Relaxed structures: Fm-3m Yb(100) on P6/mmm ScB2(0001)

3 cells of Yb(100) on 5 of ScB2(0001), with [001] along [1-100]; the film is strained by +1.8% and −2.1% in the plane and +0.4% along its normal. The learned potential PET-MAD placed the film on the substrate, for up to three pairs of terminations. DFT then relaxed up to 6 Å on each side of the interface, with the rest of the substrate held and the rest of the film rigid, and the same atoms of each slab alone.

The interface (B40Sc20Yb15), relaxed in r2SCAN+rVV10:
75
Lattice="0 5.4444 0 -7.8582 -2.7222 0 0 0 40.32" pbc="T T F"
Sc -6.293 0.003 7.108
Sc -3.149 0.003 7.108
Sc -0.006 0.003 7.108
Sc -4.721 2.726 7.108
Sc -1.578 2.726 7.108
B -6.289 -1.817 8.818
B -4.719 -0.908 8.816
B -4.718 0.906 8.818
B -1.574 0.906 8.818
B -6.29 1.814 8.816
B -3.147 1.814 8.816
B -0.004 1.814 8.816
B -3.146 3.628 8.818
B -0.003 3.628 8.818
B -1.576 4.536 8.816
Sc -6.287 0.002 10.604
Sc -3.144 0.002 10.604
Sc 0 0.002 10.604
Sc -4.715 2.724 10.604
Sc -1.572 2.724 10.604
B -6.287 -1.815 12.358
B -4.715 -0.907 12.358
B -4.715 0.907 12.358
B -1.572 0.907 12.358
B -6.287 1.815 12.358
B -3.143 1.815 12.358
B 0 1.815 12.358
B -3.143 3.63 12.358
B 0 3.63 12.358
B -1.572 4.537 12.358
Sc -6.287 0 14.123
Sc -3.143 0 14.123
Sc 0 0 14.123
Sc -4.715 2.722 14.123
Sc -1.572 2.722 14.123
B -6.286 -1.814 15.878
B -7.854 -0.906 15.879
B -4.72 -0.907 15.878
B -7.853 0.907 15.878
B -4.719 0.906 15.879
B -1.569 0.907 15.875
B -6.288 1.814 15.877
B -3.146 1.816 15.875
B -3.146 3.628 15.875
B -1.569 4.539 15.875
Sc -3.157 0 17.643
Sc -1.558 2.722 17.643
Sc -6.287 0 17.689
Sc -7.835 2.723 17.666
Sc -4.738 2.722 17.666
B -1.58 0.907 19.281
B -3.135 1.816 19.281
B -3.118 3.628 19.282
B -1.597 4.538 19.282
B -4.707 -0.905 19.409
B -4.687 0.905 19.41
B -0.028 1.818 19.411
B -0.009 3.627 19.409
B -6.277 -1.824 19.476
B -6.297 1.824 19.476
Yb -0.44 -0.001 21.322
Yb -4.277 2.724 21.322
Yb -6.287 0 21.367
Yb -3.659 0 24.094
Yb -1.057 2.723 24.092
Yb -6.287 2.723 24.265
Yb -6.287 0.001 26.735
Yb -1.048 0.001 26.735
Yb -3.668 2.723 26.735
Yb -3.666 0 29.597
Yb -6.285 2.722 29.597
Yb -1.046 2.722 29.597
Yb -6.28 0 32.41
Yb -1.042 0 32.41
Yb -3.661 2.723 32.41

The strained slab of Fm-3m Yb(100) alone (Yb15), relaxed in r2SCAN+rVV10:
15
Lattice="0 5.4444 0 -7.8582 -2.7222 0 0 0 25.6" pbc="T T F"
Yb -6.298 0.01 7.713
Yb -1.059 0.01 7.713
Yb -3.679 2.732 7.713
Yb -3.679 0.01 10.238
Yb -6.299 2.732 10.238
Yb -1.06 2.732 10.238
Yb -6.299 0.01 12.808
Yb -1.06 0.01 12.808
Yb -3.679 2.732 12.808
Yb -3.678 0.009 15.67
Yb -6.297 2.731 15.67
Yb -1.058 2.731 15.67
Yb -6.292 0.01 18.483
Yb -1.053 0.01 18.483
Yb -3.673 2.732 18.483
